Relaxed structures from a DFT study of the reaction Cu* + AlCl3(g) → [1 Al in Cu's place, with 1 Cl adsorbed]* + CuCl2(g) at a top Cu atom (originally bonded to 3 O) on bare CuO(111)

They can include metastable forms and reference structures, such as a clean host or a free molecule. Learned potentials proposed many of the starting structures, and made any amorphous part.

A slab (64 Cu and 64 O atoms), relaxed in r2SCAN+rVV10 with the first 32 atoms held:
128
Lattice="11.4928 0 0 -4.6043 12.0532 0 0 0 27.5" pbc="T T F"
O -0.957 4.084 6
O 1.908 4.104 6.036
O 4.789 4.084 6
O 7.654 4.104 6.036
O -3.258 10.11 6.002
O -0.391 10.13 6.024
O 2.489 10.11 6.002
O 5.355 10.13 6.024
Cu 0.477 5.282 6.406
Cu 3.379 5.284 6.414
Cu 6.224 5.282 6.406
Cu 9.125 5.284 6.414
Cu -1.823 11.306 6.404
Cu 1.077 11.31 6.412
Cu 3.924 11.306 6.404
Cu 6.823 11.31 6.412
Cu 1.653 2.388 6.542
Cu 4.533 2.367 6.522
Cu 7.399 2.388 6.542
Cu 10.28 2.367 6.522
Cu -0.644 8.418 6.542
Cu 2.236 8.392 6.523
Cu 5.103 8.418 6.542
Cu 7.982 8.392 6.523
O 1.373 0.529 6.86
O 4.236 0.52 6.859
O 7.12 0.529 6.86
O 9.982 0.52 6.859
O 1.934 6.548 6.859
O 7.68 6.548 6.859
O -0.93 6.558 6.861
O 4.816 6.558 6.861
O 4.579 2.582 8.441
O 10.326 2.582 8.441
O 2.289 8.607 8.441
O 8.035 8.607 8.442
O 1.682 2.558 8.467
O 7.428 2.558 8.467
O -0.609 8.584 8.466
O 5.138 8.584 8.466
Cu 1.405 0.712 8.827
Cu 4.277 0.746 8.815
Cu 7.152 0.712 8.827
Cu 10.023 0.746 8.815
Cu -0.896 6.739 8.827
Cu 4.851 6.739 8.828
Cu 1.977 6.772 8.816
Cu 7.723 6.772 8.816
Cu 0.27 3.785 8.895
Cu 3.118 3.765 8.873
Cu 6.016 3.785 8.894
Cu 8.864 3.765 8.872
Cu -2.022 9.81 8.895
Cu 0.826 9.791 8.873
Cu 3.725 9.81 8.895
Cu 6.573 9.791 8.873
O -1.19 4.943 9.366
O 4.557 4.942 9.365
O 1.704 4.967 9.36
O 7.45 4.967 9.36
O -3.482 10.967 9.366
O -0.588 10.992 9.359
O 2.265 10.967 9.366
O 5.158 10.992 9.36
O 1.458 1.022 10.752
O 4.311 0.998 10.758
O 7.204 1.022 10.752
O 10.057 0.998 10.758
O -0.836 7.048 10.752
O 2.017 7.024 10.758
O 4.911 7.048 10.752
O 7.764 7.024 10.758
Cu -0.002 2.18 11.222
Cu 2.896 2.2 11.244
Cu 5.744 2.18 11.221
Cu 8.643 2.2 11.244
Cu -2.295 8.206 11.222
Cu 0.603 8.225 11.244
Cu 3.451 8.206 11.222
Cu 6.35 8.225 11.244
Cu 1.743 5.219 11.303
Cu 7.49 5.218 11.303
Cu -1.131 5.251 11.29
Cu 4.615 5.252 11.29
Cu -0.555 11.245 11.302
Cu 5.192 11.245 11.302
Cu -3.43 11.278 11.291
Cu 2.316 11.278 11.291
O 4.332 3.407 11.649
O 10.078 3.406 11.649
O 2.038 9.432 11.649
O 7.785 9.432 11.649
O 1.434 3.383 11.674
O 7.181 3.383 11.675
O -0.858 9.409 11.674
O 4.888 9.409 11.674
O -1.1 5.43 13.261
O 1.782 5.44 13.263
O 4.646 5.43 13.261
O 7.528 5.44 13.263
O -3.402 11.457 13.261
O -0.519 11.467 13.262
O 2.345 11.457 13.261
O 5.227 11.467 13.262
Cu 1.482 3.597 13.593
Cu 4.367 3.575 13.573
Cu 7.228 3.597 13.593
Cu 10.113 3.575 13.573
Cu -0.819 9.624 13.592
Cu 2.066 9.602 13.574
Cu 4.927 9.623 13.592
Cu 7.812 9.601 13.574
Cu -0.206 0.68 13.711
Cu 2.64 0.681 13.698
Cu 5.541 0.68 13.711
Cu 8.387 0.681 13.697
Cu -2.509 6.706 13.711
Cu 0.337 6.707 13.698
Cu 3.238 6.706 13.711
Cu 6.083 6.707 13.697
O 1.228 1.879 14.11
O 4.11 1.858 14.075
O 6.975 1.879 14.111
O 9.856 1.858 14.076
O -1.075 7.905 14.109
O 1.806 7.885 14.074
O 4.671 7.905 14.11
O 7.553 7.884 14.075

A slab (1 Al, 1 Cl, 63 Cu and 64 O atoms, net moment 1 μB), relaxed in r2SCAN+rVV10 with the first 32 atoms held:
129
Lattice="11.4928 0 0 -4.6043 12.0532 0 0 0 27.5" pbc="T T F"
O -0.957 4.084 6
O 1.908 4.104 6.036
O 4.789 4.084 6
O 7.654 4.104 6.036
O -3.258 10.11 6.002
O -0.391 10.13 6.024
O 2.489 10.11 6.002
O 5.355 10.13 6.024
Cu 0.477 5.282 6.406
Cu 3.379 5.284 6.414
Cu 6.224 5.282 6.406
Cu 9.125 5.284 6.414
Cu -1.823 11.306 6.404
Cu 1.077 11.31 6.412
Cu 3.924 11.306 6.404
Cu 6.823 11.31 6.412
Cu 1.653 2.388 6.542
Cu 4.533 2.367 6.522
Cu 7.399 2.388 6.542
Cu 10.28 2.367 6.522
Cu -0.644 8.418 6.542
Cu 2.236 8.392 6.523
Cu 5.103 8.418 6.542
Cu 7.982 8.392 6.523
O 1.373 0.529 6.86
O 4.236 0.52 6.859
O 7.12 0.529 6.86
O 9.982 0.52 6.859
O 1.934 6.548 6.859
O 7.68 6.548 6.859
O -0.93 6.558 6.861
O 4.816 6.558 6.861
O 10.298 2.588 8.438
O 2.322 8.603 8.436
O 8.066 8.607 8.441
O 1.654 2.557 8.468
O 4.549 2.57 8.452
O 7.4 2.576 8.457
O -0.583 8.579 8.469
O 5.17 8.579 8.47
Cu 1.384 0.718 8.838
Cu 4.252 0.736 8.839
Cu 7.139 0.732 8.803
Cu 10.014 0.758 8.822
Cu -0.879 6.727 8.823
Cu 4.872 6.733 8.832
Cu 2.008 6.758 8.803
Cu 7.743 6.773 8.816
Cu 0.244 3.777 8.91
Cu 3.09 3.756 8.884
Cu 5.986 3.786 8.893
Cu 8.837 3.771 8.871
Cu -1.994 9.807 8.905
Cu 0.854 9.788 8.862
Cu 3.758 9.816 8.878
Cu 6.603 9.791 8.876
O 2.292 10.979 9.315
O -1.214 4.933 9.37
O 4.529 4.94 9.366
O 1.679 4.959 9.37
O 7.42 4.974 9.356
O -3.453 10.968 9.376
O -0.559 10.98 9.389
O 5.19 11 9.355
O 7.165 1.059 10.712
O -0.78 7.024 10.738
O 2.1 7.014 10.732
O 1.39 1.046 10.765
O 4.242 0.975 10.808
O 10.019 1.031 10.765
O 4.97 7.019 10.768
O 7.816 7.014 10.761
Cu 5.68 2.17 11.219
Cu -2.23 8.19 11.229
Cu 0.693 8.209 11.155
Cu 3.533 8.212 11.19
Cu 6.414 8.223 11.241
Cu 2.382 11.304 11.222
Cu -0.06 2.225 11.291
Cu 2.818 2.202 11.288
Cu 8.596 2.228 11.257
Cu 1.653 5.25 11.309
Cu 4.529 5.237 11.289
Cu 7.397 5.226 11.295
Cu -1.24 5.256 11.287
Cu -3.399 11.282 11.299
Cu 5.246 11.258 11.296
Cu -0.515 11.215 11.351
O 2.128 9.448 11.574
O 4.968 9.414 11.649
O 4.267 3.39 11.658
O 7.098 3.39 11.668
O -0.747 9.369 11.705
O 7.86 9.427 11.653
O 1.395 3.429 11.759
O 9.993 3.432 11.754
O -1.42 5.551 13.207
O 1.484 5.653 13.232
O 2.526 11.54 13.172
O 4.371 5.4 13.264
O 7.239 5.466 13.254
O -3.325 11.415 13.277
O 5.332 11.445 13.265
O -0.409 11.226 13.431
Al -0.523 9.409 13.5
Cu 2.209 9.732 13.49
Cu 4.265 3.51 13.576
Cu 7.139 3.609 13.582
Cu 2.956 6.734 13.628
Cu 4.847 9.625 13.58
Cu 7.689 9.597 13.571
Cu 2.743 0.576 13.722
Cu 5.663 0.645 13.726
Cu -0.096 0.666 13.689
Cu 8.52 0.723 13.659
Cu -1.335 3.659 13.706
Cu 1.279 3.696 13.689
Cu 5.746 6.707 13.693
Cu -0.051 6.793 13.714
Cu 8.62 6.762 13.675
O 1.363 1.832 13.953
O 9.974 1.831 14.024
O 7.164 7.923 14.026
O -1.559 8.103 14.033
O 0.954 8.472 13.965
O 4.191 1.765 14.067
O 7.074 1.886 14.12
O 4.301 7.93 14.08
Cl 0.006 4.148 15.527

A slab (1 Al, 1 Cl, 63 Cu and 64 O atoms, net moment 1 μB), relaxed in r2SCAN+rVV10 with the first 32 atoms held:
129
Lattice="11.4928 0 0 -4.6043 12.0532 0 0 0 27.5" pbc="T T F"
O -0.957 4.084 6
O 1.908 4.104 6.036
O 4.789 4.084 6
O 7.654 4.104 6.036
O -3.258 10.11 6.002
O -0.391 10.13 6.024
O 2.489 10.11 6.002
O 5.355 10.13 6.024
Cu 0.477 5.282 6.406
Cu 3.379 5.284 6.414
Cu 6.224 5.282 6.406
Cu 9.125 5.284 6.414
Cu -1.823 11.306 6.404
Cu 1.077 11.31 6.412
Cu 3.924 11.306 6.404
Cu 6.823 11.31 6.412
Cu 1.653 2.388 6.542
Cu 4.533 2.367 6.522
Cu 7.399 2.388 6.542
Cu 10.28 2.367 6.522
Cu -0.644 8.418 6.542
Cu 2.236 8.392 6.523
Cu 5.103 8.418 6.542
Cu 7.982 8.392 6.523
O 1.373 0.529 6.86
O 4.236 0.52 6.859
O 7.12 0.529 6.86
O 9.982 0.52 6.859
O 1.934 6.548 6.859
O 7.68 6.548 6.859
O -0.93 6.558 6.861
O 4.816 6.558 6.861
O 4.526 2.603 8.439
O 10.265 2.577 8.442
O 2.349 8.594 8.44
O 8.085 8.602 8.444
O 1.637 2.537 8.48
O 7.37 2.569 8.468
O -0.56 8.579 8.462
O 5.192 8.585 8.463
Cu 7.069 0.728 8.826
Cu 9.939 0.748 8.816
Cu 4.203 0.778 8.807
Cu -0.806 6.707 8.794
Cu 4.921 6.746 8.835
Cu 2.053 6.754 8.817
Cu 7.754 6.766 8.817
Cu 0.878 9.786 8.844
Cu 1.321 0.693 8.861
Cu 0.227 3.767 8.892
Cu 3.068 3.769 8.879
Cu 5.968 3.795 8.903
Cu 8.813 3.767 8.873
Cu -1.976 9.815 8.889
Cu 3.774 9.807 8.896
Cu 6.62 9.779 8.902
O -1.228 4.932 9.334
O -0.532 11.008 9.305
O 2.307 10.964 9.347
O 1.656 4.965 9.357
O 4.516 4.963 9.355
O 7.408 4.975 9.373
O -3.441 10.932 9.447
O 5.206 10.986 9.368
O 4.046 1.045 10.748
O 9.762 1.032 10.747
O 6.912 1.062 10.742
O -0.594 6.951 10.694
O 1.166 1.03 10.789
O 2.239 6.975 10.764
O 5.124 7.037 10.762
O 7.9 7.029 10.76
Cu -2.06 8.134 11.009
Cu -0.292 2.203 11.224
Cu 8.349 2.238 11.25
Cu 0.829 8.178 11.191
Cu 3.67 8.198 11.226
Cu -0.621 11.268 11.228
Cu 2.62 2.225 11.274
Cu 5.464 2.243 11.269
Cu 1.619 5.225 11.294
Cu -1.245 5.255 11.258
Cu 4.482 5.284 11.254
Cu 7.339 5.253 11.306
Cu 2.192 11.282 11.257
Cu 5.086 11.269 11.305
Cu 6.593 8.264 11.355
Cu -3.553 11.27 11.386
O 9.792 3.452 11.625
O -0.614 9.375 11.56
O 2.237 9.409 11.638
O 1.145 3.415 11.658
O 6.928 3.449 11.721
O 4.023 3.474 11.696
O 5.106 9.411 11.695
O -3.168 9.443 11.93
Al -1.639 9.6 13.029
O -1.476 5.544 13.22
O 1.423 5.488 13.244
O 4.325 5.556 13.163
O 7.128 5.558 13.24
O -1.129 11.309 13.215
O 1.908 11.447 13.196
O 4.796 11.533 13.245
O -3.937 11.498 13.333
Cu 9.703 3.678 13.542
Cu 1.776 9.61 13.519
Cu 5.063 0.624 13.612
Cu 7.931 0.704 13.609
Cu 1.102 3.647 13.575
Cu 4.12 3.632 13.649
Cu -0.04 6.805 13.643
Cu 4.635 9.686 13.595
Cu 2.159 0.68 13.692
Cu 10.816 0.774 13.709
Cu 6.707 3.682 13.656
Cu 2.872 6.736 13.671
Cu 5.712 6.74 13.689
Cu 8.583 6.807 13.665
Cu 7.168 9.719 13.82
O 3.641 1.822 13.868
O 6.495 1.839 13.866
O -1.498 8.108 13.913
O 9.371 1.955 13.984
O 1.456 7.919 14.04
O 4.342 7.93 14.02
O 0.786 1.94 14.094
O 7.074 7.912 14.083
Cl 5.397 4.077 15.507

A slab (1 Al, 1 Cl, 63 Cu and 64 O atoms, net moment 1 μB), relaxed in r2SCAN+rVV10 with the first 32 atoms held:
129
Lattice="11.4928 0 0 -4.6043 12.0532 0 0 0 27.5" pbc="T T F"
O -0.957 4.084 6
O 1.908 4.104 6.036
O 4.789 4.084 6
O 7.654 4.104 6.036
O -3.258 10.11 6.002
O -0.391 10.13 6.024
O 2.489 10.11 6.002
O 5.355 10.13 6.024
Cu 0.477 5.282 6.406
Cu 3.379 5.284 6.414
Cu 6.224 5.282 6.406
Cu 9.125 5.284 6.414
Cu -1.823 11.306 6.404
Cu 1.077 11.31 6.412
Cu 3.924 11.306 6.404
Cu 6.823 11.31 6.412
Cu 1.653 2.388 6.542
Cu 4.533 2.367 6.522
Cu 7.399 2.388 6.542
Cu 10.28 2.367 6.522
Cu -0.644 8.418 6.542
Cu 2.236 8.392 6.523
Cu 5.103 8.418 6.542
Cu 7.982 8.392 6.523
O 1.373 0.529 6.86
O 4.236 0.52 6.859
O 7.12 0.529 6.86
O 9.982 0.52 6.859
O 1.934 6.548 6.859
O 7.68 6.548 6.859
O -0.93 6.558 6.861
O 4.816 6.558 6.861
O 4.496 2.604 8.439
O 10.23 2.584 8.442
O 2.375 8.59 8.438
O 8.109 8.604 8.446
O 1.603 2.543 8.473
O 7.34 2.577 8.468
O -0.538 8.578 8.459
O 5.219 8.576 8.468
Cu 1.3 0.687 8.842
Cu 7.065 0.723 8.819
Cu 9.93 0.744 8.812
Cu 4.184 0.771 8.795
Cu -0.834 6.72 8.801
Cu 4.898 6.742 8.837
Cu 2.046 6.755 8.815
Cu 7.745 6.788 8.832
Cu 0.905 9.781 8.843
Cu 0.192 3.775 8.884
Cu 3.035 3.775 8.866
Cu 5.939 3.81 8.893
Cu 8.781 3.782 8.866
Cu -1.951 9.805 8.907
Cu 3.802 9.797 8.907
Cu 6.647 9.768 8.935
O -1.26 4.944 9.336
O 1.623 4.969 9.348
O -0.505 11.002 9.303
O 4.479 4.963 9.354
O 7.379 5.001 9.366
O 2.334 10.957 9.35
O 5.233 10.977 9.381
O -3.406 10.921 9.483
O 3.991 1.031 10.731
O 6.892 1.05 10.734
O 9.738 1.035 10.732
O 1.118 1.067 10.742
O -0.659 6.984 10.703
O 2.215 6.972 10.759
O 5.058 7.004 10.757
O 7.876 7.061 10.796
Cu -2.107 8.172 11.124
Cu -0.335 2.223 11.216
Cu 2.567 2.231 11.224
Cu 5.428 2.208 11.195
Cu 8.325 2.236 11.218
Cu 0.821 8.175 11.184
Cu -0.575 11.271 11.227
Cu 1.593 5.232 11.288
Cu -1.259 5.265 11.26
Cu 4.458 5.258 11.275
Cu 7.341 5.251 11.298
Cu 3.646 8.19 11.275
Cu 2.224 11.279 11.268
Cu 5.098 11.264 11.308
Cu -3.474 11.346 11.4
Cu 6.5 8.168 11.496
O 4.007 3.432 11.617
O 6.859 3.429 11.629
O 9.748 3.461 11.633
O -0.581 9.385 11.553
O 2.221 9.414 11.641
O 1.109 3.427 11.665
O 5.069 9.408 11.76
O -3.028 9.617 12.123
Al -1.448 9.653 13.097
O -1.402 5.538 13.223
O 1.435 5.501 13.237
O 2.013 11.484 13.216
O 4.879 11.61 13.188
O 4.293 5.398 13.253
O 7.215 5.435 13.256
O -0.951 11.361 13.258
O -3.808 11.638 13.311
Cu 1.871 9.629 13.533
Cu 4.011 3.552 13.553
Cu 6.88 3.601 13.557
Cu 1.126 3.68 13.59
Cu 9.757 3.689 13.56
Cu 5.714 6.655 13.638
Cu 0.006 6.822 13.65
Cu 8.648 6.788 13.569
O 7.119 7.911 13.593
Cu 5.179 0.653 13.684
Cu 8.028 0.749 13.657
Cu 2.259 0.754 13.741
Cu 10.896 0.829 13.747
Cu 2.9 6.704 13.677
Cu 4.742 9.714 13.69
Cu 7.343 9.774 13.755
O 4.322 7.895 13.941
O -1.437 8.123 13.925
O 1.506 7.933 14.022
O 3.765 1.837 14.06
O 6.582 1.893 14.074
O 9.448 1.993 14.079
O 0.868 1.997 14.172
Cl 6.059 10.085 15.57

A slab (1 Al, 1 Cl, 63 Cu and 64 O atoms, net moment 1 μB), relaxed in r2SCAN+rVV10 with the first 32 atoms held:
129
Lattice="11.4928 0 0 -4.6043 12.0532 0 0 0 27.5" pbc="T T F"
O -0.957 4.084 6
O 1.908 4.104 6.036
O 4.789 4.084 6
O 7.654 4.104 6.036
O -3.258 10.11 6.002
O -0.391 10.13 6.024
O 2.489 10.11 6.002
O 5.355 10.13 6.024
Cu 0.477 5.282 6.406
Cu 3.379 5.284 6.414
Cu 6.224 5.282 6.406
Cu 9.125 5.284 6.414
Cu -1.823 11.306 6.404
Cu 1.077 11.31 6.412
Cu 3.924 11.306 6.404
Cu 6.823 11.31 6.412
Cu 1.653 2.388 6.542
Cu 4.533 2.367 6.522
Cu 7.399 2.388 6.542
Cu 10.28 2.367 6.522
Cu -0.644 8.418 6.542
Cu 2.236 8.392 6.523
Cu 5.103 8.418 6.542
Cu 7.982 8.392 6.523
O 1.373 0.529 6.86
O 4.236 0.52 6.859
O 7.12 0.529 6.86
O 9.982 0.52 6.859
O 1.934 6.548 6.859
O 7.68 6.548 6.859
O -0.93 6.558 6.861
O 4.816 6.558 6.861
O 10.289 2.588 8.442
O 2.322 8.598 8.437
O 8.064 8.61 8.438
O 1.643 2.563 8.47
O 4.536 2.571 8.453
O 7.393 2.578 8.455
O -0.589 8.578 8.469
O 5.17 8.578 8.47
Cu 1.363 0.718 8.831
Cu 4.23 0.735 8.835
Cu 7.114 0.728 8.79
Cu 9.985 0.748 8.816
Cu -0.868 6.731 8.829
Cu 4.877 6.739 8.838
Cu 2.022 6.767 8.82
Cu 7.749 6.776 8.815
Cu 0.235 3.789 8.9
Cu 3.08 3.766 8.879
Cu 5.977 3.789 8.885
Cu 8.83 3.777 8.863
Cu -1.999 9.808 8.904
Cu 0.847 9.779 8.867
Cu 3.755 9.802 8.893
Cu 6.598 9.787 8.884
O 7.413 4.977 9.345
O 2.286 10.964 9.31
O -1.222 4.945 9.369
O 4.523 4.948 9.357
O 1.671 4.976 9.371
O -3.458 10.967 9.375
O -0.563 10.978 9.388
O 5.183 10.986 9.372
O 7.085 1.067 10.681
O 1.321 1.045 10.758
O 4.174 0.975 10.803
O 9.936 1.024 10.752
O -0.734 7.02 10.753
O 2.146 7.022 10.768
O 4.996 7.025 10.77
O 7.846 7.012 10.758
Cu -0.134 2.208 11.231
Cu 5.61 2.177 11.2
Cu 8.512 2.225 11.224
Cu -2.197 8.183 11.231
Cu 0.744 8.222 11.19
Cu 2.34 11.309 11.2
Cu 2.753 2.203 11.255
Cu 4.523 5.237 11.275
Cu 7.392 5.226 11.281
Cu -1.222 5.262 11.293
Cu 1.639 5.261 11.312
Cu 3.574 8.231 11.277
Cu 6.445 8.222 11.266
Cu -3.425 11.282 11.301
Cu 5.223 11.255 11.316
Cu -0.54 11.213 11.353
O 4.19 3.391 11.634
O 1.298 3.429 11.685
O 7.03 3.395 11.656
O 9.939 3.427 11.67
O -3.592 9.426 11.653
O -0.723 9.364 11.695
O 5.032 9.421 11.747
O 2.15 9.471 11.676
O 2.447 11.634 13.079
O 4.402 5.351 13.245
O 7.276 5.455 13.236
O 5.291 11.544 13.236
O -1.383 5.484 13.267
O 1.469 5.568 13.305
O -3.387 11.453 13.277
O -0.463 11.224 13.428
Al -0.496 9.4 13.491
Cu 4.242 3.483 13.565
Cu 7.106 3.615 13.578
Cu 10.004 3.613 13.596
Cu 1.373 3.659 13.599
Cu 2.975 6.658 13.621
Cu 5.786 6.672 13.623
Cu 7.666 9.617 13.561
Cu 2.256 9.805 13.616
Cu 2.687 0.593 13.744
Cu -0.155 0.72 13.712
Cu 5.606 0.669 13.714
Cu 8.459 0.769 13.693
Cu 8.645 6.748 13.674
Cu -0.037 6.786 13.708
Cu 4.777 9.695 13.666
O 4.345 7.848 13.86
O 0.973 8.444 13.916
O 1.31 1.9 14.034
O 7.186 7.919 13.976
O -1.525 8.074 14.013
O 4.135 1.76 14.104
O 6.999 1.918 14.151
O 9.93 1.909 14.156
Cl 3.488 10.189 15.504
